Relaxed structures from a DFT study of Sn substituting for Al at the Σ3 (112)[1-10] symmetric tilt grain boundary in CsCl-type NiAl

They can include metastable forms and reference structures, such as a clean host or a free molecule. Learned potentials proposed many of the starting structures, and made any amorphous part.

A slab (Al87Ni88Sn), relaxed in r2SCAN with the first 24 atoms held:
176
Lattice="8.0999 4.9602 0 -8.0999 4.9602 0 0 0 37.57" pbc="T T F"
Al -3.037 2.486 18.064
Al 1.013 2.486 18.064
Ni -7.087 4.933 18.107
Ni -3.037 4.933 18.107
Ni 1.013 4.933 18.107
Ni 5.063 4.933 18.107
Al -3.037 7.446 18.064
Al 1.013 7.446 18.064
Al -1.012 0.849 19.371
Ni -5.062 3.335 19.375
Ni -1.012 3.335 19.375
Ni 3.038 3.335 19.375
Al -5.062 5.809 19.371
Al -1.012 5.809 19.371
Al 3.038 5.809 19.371
Ni -1.012 8.295 19.375
Ni -7.087 4.955 20.629
Ni -3.037 4.955 20.629
Ni 1.013 4.955 20.629
Ni 5.063 4.955 20.629
Al -3.037 2.508 20.678
Al 1.013 2.507 20.678
Al -3.037 7.468 20.678
Al 1.013 7.468 20.678
Sn 5.061 4.09 6.038
Al -3.039 4.101 6.495
Al 1.016 4.106 6.512
Al 1.007 9.066 6.512
Ni -3.038 6.493 6.612
Ni 1.018 1.579 6.661
Ni 1.005 6.54 6.661
Ni 5.062 6.576 6.65
Al -1.006 2.485 7.516
Al 3.044 2.477 7.518
Al -1.02 7.438 7.517
Al 3.03 7.445 7.516
Ni -5.067 4.981 7.612
Ni -1.011 4.982 7.611
Ni 3.032 4.986 7.63
Ni 7.09 4.987 7.63
Ni 5.062 3.333 8.737
Al 1.009 0.804 8.845
Ni -3.038 3.293 8.801
Ni 1.012 3.283 8.816
Al -3.038 5.787 8.821
Al 1.016 5.764 8.845
Al 5.062 5.777 8.828
Ni 1.013 8.244 8.816
Al -5.062 4.148 9.936
Al -1.013 4.148 9.935
Al 3.041 4.144 9.936
Ni -5.065 6.642 9.948
Ni -1.009 6.642 9.948
Al -1.016 9.104 9.936
Ni -1.014 1.681 9.954
Ni 3.04 6.641 9.954
Al -3.037 2.479 11.133
Al 1.013 2.469 11.141
Ni -7.088 4.939 11.15
Ni 1.015 4.938 11.15
Ni 5.063 4.949 11.132
Ni -3.037 4.953 11.131
Al -3.037 7.445 11.107
Al 1.012 7.429 11.14
Al -1.011 0.827 12.295
Ni -5.061 3.3 12.275
Ni -1.012 3.3 12.275
Ni 3.041 3.3 12.278
Al -5.06 5.789 12.29
Al -1.013 5.789 12.29
Al 3.038 5.787 12.295
Ni -1.015 8.261 12.278
Ni 1.014 1.661 13.486
Al -3.037 4.143 13.46
Al 1.014 4.137 13.466
Al 5.063 4.142 13.459
Ni -3.037 6.63 13.47
Ni 1.012 6.622 13.486
Ni 5.063 6.626 13.476
Al 1.013 9.097 13.467
Al -1.013 2.484 14.643
Al 3.04 2.484 14.643
Ni -5.061 4.969 14.627
Ni -1.012 4.968 14.626
Ni 3.039 4.968 14.629
Ni 7.088 4.968 14.629
Al -1.013 7.444 14.643
Al 3.04 7.444 14.643
Al 1.013 0.829 15.807
Ni -3.036 3.331 15.788
Ni 1.014 3.325 15.789
Ni 5.064 3.329 15.788
Al -3.037 5.793 15.803
Al 1.013 5.79 15.807
Al 5.063 5.793 15.805
Ni 1.014 8.285 15.789
Ni -1.012 1.652 17.017
Al -5.061 4.142 16.984
Al -1.012 4.142 16.984
Al 3.038 4.142 16.985
Ni -5.062 6.612 17.017
Ni -1.013 6.612 17.018
Ni 3.038 6.612 17.017
Al -1.012 9.102 16.985
Ni -1.012 1.669 21.723
Ni -5.062 6.629 21.723
Ni -1.012 6.629 21.723
Ni 3.038 6.629 21.723
Al -5.062 4.16 21.758
Al -1.012 4.16 21.757
Al 3.038 4.16 21.757
Al -1.012 9.12 21.757
Al 1.013 0.85 22.933
Al -3.037 5.81 22.933
Al 1.013 5.81 22.933
Al 5.063 5.81 22.933
Ni -3.037 3.347 22.957
Ni 1.013 3.347 22.957
Ni 5.063 3.347 22.957
Ni 1.013 8.307 22.957
Al -1.012 2.504 24.09
Al 3.038 2.504 24.09
Ni -5.061 4.99 24.106
Ni -1.011 4.99 24.106
Ni 3.039 4.99 24.106
Ni 7.088 4.99 24.106
Al -1.012 7.464 24.09
Al 3.038 7.464 24.09
Ni 1.013 1.689 25.272
Al -3.037 4.169 25.287
Al 1.013 4.169 25.287
Al 5.063 4.169 25.287
Ni -3.037 6.649 25.272
Ni 1.013 6.649 25.272
Ni 5.063 6.649 25.272
Al 1.013 9.129 25.287
Al -1.012 0.849 26.434
Ni -5.062 3.314 26.431
Ni -1.012 3.314 26.431
Ni 3.038 3.314 26.431
Al -5.062 5.809 26.434
Al -1.012 5.809 26.434
Al 3.038 5.809 26.434
Ni -1.012 8.274 26.431
Al -3.037 2.522 27.634
Al 1.013 2.522 27.634
Ni -7.087 5.019 27.626
Ni -3.037 5.019 27.626
Ni 1.013 5.019 27.626
Ni 5.063 5.019 27.626
Al -3.037 7.482 27.634
Al 1.013 7.482 27.634
Al -5.062 4.146 28.73
Al -1.012 4.145 28.73
Al 3.038 4.146 28.73
Al -1.013 9.106 28.73
Ni -1.012 1.666 28.764
Ni -5.062 6.627 28.764
Ni -1.012 6.627 28.764
Ni 3.038 6.627 28.763
Ni -3.038 3.36 29.966
Ni 1.012 3.36 29.966
Ni 5.062 3.36 29.966
Ni 1.011 8.32 29.966
Al 1.012 0.858 30.068
Al -3.038 5.819 30.068
Al 1.012 5.819 30.068
Al 5.062 5.819 30.068
Ni -5.063 4.915 30.918
Ni -1.013 4.915 30.918
Ni 3.037 4.915 30.918
Ni 7.087 4.915 30.918
Al -1.013 2.484 31.067
Al 3.037 2.483 31.067
Al -1.013 7.444 31.067
Al 3.037 7.444 31.067

A slab (Al87Ni88Sn), relaxed in r2SCAN with the first 24 atoms held:
176
Lattice="8.0999 4.9602 0 -8.0999 4.9602 0 0 0 37.57" pbc="T T F"
Al -3.037 2.486 18.064
Al 1.013 2.486 18.064
Ni -7.087 4.933 18.107
Ni -3.037 4.933 18.107
Ni 1.013 4.933 18.107
Ni 5.063 4.933 18.107
Al -3.037 7.446 18.064
Al 1.013 7.446 18.064
Al -1.012 0.849 19.371
Ni -5.062 3.335 19.375
Ni -1.012 3.335 19.375
Ni 3.038 3.335 19.375
Al -5.062 5.809 19.371
Al -1.012 5.809 19.371
Al 3.038 5.809 19.371
Ni -1.012 8.295 19.375
Ni -7.087 4.955 20.629
Ni -3.037 4.955 20.629
Ni 1.013 4.955 20.629
Ni 5.063 4.955 20.629
Al -3.037 2.508 20.678
Al 1.013 2.507 20.678
Al -3.037 7.468 20.678
Al 1.013 7.468 20.678
Al -3.039 4.053 6.514
Al 1.026 4.114 6.515
Al 0.997 9.074 6.515
Ni 1.035 1.583 6.657
Ni -3.039 6.404 6.687
Ni 0.988 6.543 6.658
Ni 5.062 6.572 6.659
Al -0.999 2.475 7.504
Al 3.065 2.503 7.508
Al 3.022 7.435 7.503
Al -1.043 7.463 7.507
Ni -5.065 4.974 7.618
Ni -1.012 4.974 7.617
Ni 3.016 4.988 7.657
Ni 7.105 4.988 7.656
Ni 5.061 3.321 8.685
Al 1.004 0.803 8.839
Ni -3.039 3.294 8.831
Ni 1.005 3.278 8.82
Al 1.019 5.763 8.84
Al 5.062 5.756 8.815
Ni 1.018 8.238 8.82
Al -3.038 5.774 8.862
Al -5.063 4.144 9.943
Al -1.013 4.144 9.943
Al 3.044 4.139 9.93
Ni -5.073 6.642 9.948
Ni -1.003 6.642 9.948
Al -1.02 9.099 9.93
Ni -1.022 1.682 9.953
Ni 3.046 6.642 9.953
Al -3.038 2.476 11.145
Al 1.008 2.472 11.142
Ni -7.092 4.943 11.145
Ni 1.018 4.943 11.146
Ni 5.063 4.948 11.127
Al -3.038 7.449 11.095
Al 1.016 7.432 11.142
Ni -3.037 4.954 11.155
Al -1.014 0.828 12.293
Ni -5.063 3.303 12.288
Ni -1.012 3.303 12.288
Ni 3.044 3.302 12.271
Al -5.065 5.791 12.291
Al -1.009 5.791 12.291
Al 3.04 5.788 12.293
Ni -1.019 8.261 12.272
Ni 1.011 1.662 13.484
Al -3.037 4.14 13.469
Al 1.018 4.138 13.466
Al 5.063 4.14 13.458
Ni -3.037 6.627 13.463
Ni 1.015 6.622 13.484
Ni 5.063 6.624 13.486
Al 1.008 9.098 13.466
Al -1.012 2.485 14.648
Al 3.04 2.486 14.64
Ni -5.064 4.97 14.628
Ni -1.01 4.97 14.627
Ni 3.042 4.969 14.63
Ni 7.085 4.969 14.628
Al -1.014 7.446 14.641
Al 3.039 7.445 14.647
Al 1.012 0.83 15.807
Ni -3.036 3.332 15.793
Ni 1.015 3.326 15.789
Ni 5.064 3.329 15.787
Al -3.037 5.794 15.801
Al 1.014 5.79 15.807
Al 5.063 5.792 15.808
Ni 1.012 8.286 15.789
Ni -1.012 1.652 17.019
Al -5.062 4.142 16.985
Al -1.011 4.143 16.985
Al 3.039 4.141 16.985
Ni -5.062 6.612 17.016
Ni -1.013 6.612 17.016
Ni 3.038 6.612 17.018
Al -1.012 9.102 16.985
Ni -1.011 1.668 21.723
Ni -5.06 6.628 21.721
Ni -1.013 6.628 21.721
Ni 3.037 6.628 21.722
Al -5.061 4.159 21.76
Al -1.012 4.159 21.76
Al 3.038 4.159 21.756
Al -1.012 9.119 21.756
Al 1.017 0.85 22.934
Al -3.037 5.806 22.934
Al 1.01 5.81 22.934
Al 5.063 5.807 22.932
Ni -3.036 3.341 22.962
Ni 1.015 3.347 22.957
Ni 5.063 3.344 22.953
Ni 1.011 8.307 22.957
Al -1.01 2.499 24.09
Al 3.04 2.499 24.089
Ni -5.06 4.985 24.114
Ni -1.013 4.985 24.113
Ni 3.035 4.988 24.101
Ni 7.092 4.988 24.101
Al -1.013 7.459 24.09
Al 3.036 7.459 24.09
Ni 1.017 1.686 25.275
Al -3.037 4.16 25.291
Al 1.013 4.165 25.288
Al 5.063 4.159 25.276
Ni -3.037 6.637 25.279
Ni 1.009 6.646 25.274
Ni 5.063 6.637 25.273
Al 1.014 9.125 25.288
Al -1.008 0.844 26.434
Ni -5.065 3.308 26.431
Ni -1.009 3.309 26.431
Ni 3.035 3.311 26.43
Al -5.062 5.805 26.443
Al -1.012 5.805 26.443
Al 3.034 5.804 26.434
Ni -1.009 8.271 26.431
Al -3.038 2.511 27.626
Al 1.02 2.519 27.636
Ni -7.083 5.015 27.627
Ni -3.037 5.005 27.632
Ni 1.01 5.015 27.628
Ni 5.063 5.002 27.592
Al -3.037 7.468 27.618
Al 1.006 7.479 27.636
Al -5.067 4.144 28.735
Al -1.008 4.144 28.735
Al 3.032 4.151 28.747
Al -1.007 9.111 28.747
Ni -0.994 1.673 28.765
Ni -5.063 6.63 28.787
Ni -1.012 6.63 28.787
Ni 3.019 6.633 28.765
Ni 5.061 3.333 29.897
Ni -3.039 3.364 29.941
Ni 1.007 3.35 29.966
Al 5.062 5.836 29.971
Ni 1.016 8.31 29.966
Al 1.01 0.851 30.084
Al -3.038 5.817 30.073
Al 1.014 5.811 30.085
Ni -5.058 4.903 30.926
Ni -1.019 4.902 30.927
Ni 3.069 4.92 30.975
Ni 7.054 4.92 30.975
Al -1.042 2.456 31.094
Al 3.032 2.483 31.104
Al -1.01 7.443 31.104
Al 3.065 7.416 31.094
Sn 5.061 4.382 32.51
